Relaxed point defects in TaCo (Cmcm)

Each is one defect in a periodic cell, named by the atoms that it adds and removes. Nearby atoms may have rearranged, and its site needn't be the most stable one. Unless it was free, the lattice is the bulk crystal's, which may come from another functional.

One Ta vacancy (Co24Ta23, net moment 0.1 μB), relaxed in r2SCAN:
47
Lattice="1.4884 -4.7467 8.0423 1.4884 -4.7467 -8.0423 7.4419 4.7467 4.0212" pbc="T T T"
Ta 2.945 -3.396 -5.156
Co 1.479 -3.905 -3.052
Co 4.42 -3.909 -3.057
Ta 2.978 -6.115 -3.019
Ta 4.42 -1.372 -3.047
Ta 7.427 -1.307 -3.019
Ta 7.46 1.357 -1.133
Co 4.428 -5.571 -1.036
Ta 2.966 -3.414 -1.002
Ta 5.941 -3.402 -1.009
Co 2.975 -0.843 -0.995
Co 5.936 -0.848 -1.013
Co 8.92 -0.802 -1.043
Co 2.968 -6.274 1.004
Ta 5.85 -6.102 1.002
Co 1.499 -3.905 1.007
Co 4.431 -3.931 1.005
Co 7.466 -3.906 1.029
Ta 4.471 -1.369 1.006
Ta 7.461 -1.359 1.027
Ta 1.476 -1.322 1.006
Co 3.045 0.828 1.006
Co 5.993 0.836 0.981
Co 4.403 -5.573 3.038
Co 7.404 -5.586 3.006
Ta 2.957 -3.414 3.018
Ta 5.935 -3.408 3.014
Co 2.991 -0.843 3.01
Co 5.969 -0.836 3.025
Co 8.96 -0.827 3
Ta 7.446 1.332 3.02
Ta 4.462 1.35 3.014
Co 7.421 3.941 3.049
Ta 8.935 -3.393 3.14
Ta 2.95 -6.111 5.03
Co 7.349 -3.92 5.023
Ta 7.524 -1.36 5.028
Co 5.945 0.85 5.027
Co 1.462 -3.905 5.064
Co 4.411 -3.905 5.066
Ta 4.465 -1.369 5.053
Ta 5.945 -3.402 7.04
Co 5.947 -0.825 7.043
Ta 7.435 1.331 7.033
Co 8.939 -0.827 7.06
Ta 2.936 -3.392 7.162
Ta 7.417 -1.37 9.027

One Co vacancy (Co23Ta24, net moment 1.7 μB), relaxed in r2SCAN:
47
Lattice="1.4884 -4.7467 8.0423 1.4884 -4.7467 -8.0423 7.4419 4.7467 4.0212" pbc="T T T"
Ta 2.946 -3.417 -5.129
Ta 2.974 -6.123 -2.992
Co 1.487 -3.917 -3.031
Co 4.426 -3.916 -3.035
Ta 4.459 -1.367 -3.035
Ta 7.458 -1.303 -3.016
Ta 7.475 1.33 -1.103
Co 4.47 -5.574 -1.004
Ta 2.972 -3.387 -1.007
Ta 5.958 -3.391 -1.012
Co 2.987 -0.849 -1.007
Co 5.943 -0.849 -1.012
Co 8.934 -0.822 -1.022
Ta 2.98 -6.073 1.002
Ta 5.964 -6.104 1.004
Co 1.488 -3.897 1.005
Co 4.472 -3.917 1.005
Co 7.482 -3.905 1.024
Ta 4.468 -1.357 1.007
Ta 7.448 -1.36 1.02
Ta 1.477 -1.306 1.005
Co 3.044 0.831 1.006
Co 5.981 0.833 0.987
Co 4.47 -5.577 3.013
Co 7.445 -5.59 3.017
Ta 2.974 -3.388 3.021
Ta 5.962 -3.401 3.015
Co 2.985 -0.849 3.018
Co 5.948 -0.835 3.021
Co 8.924 -0.829 3.024
Ta 7.442 1.343 3.013
Ta 4.464 1.351 3.027
Co 7.448 3.922 3.031
Ta 8.968 -3.416 3.117
Ta 2.978 -6.12 5.003
Co 1.491 -3.917 5.042
Co 4.437 -3.911 5.044
Co 7.382 -3.914 5.026
Ta 4.457 -1.365 5.044
Ta 7.437 -1.358 5.026
Co 5.952 0.858 5.027
Ta 5.955 -3.405 7.034
Co 5.959 -0.828 7.038
Co 8.928 -0.831 7.029
Ta 7.445 1.344 7.037
Ta 2.947 -3.416 7.137
Ta 7.451 -1.37 9.032
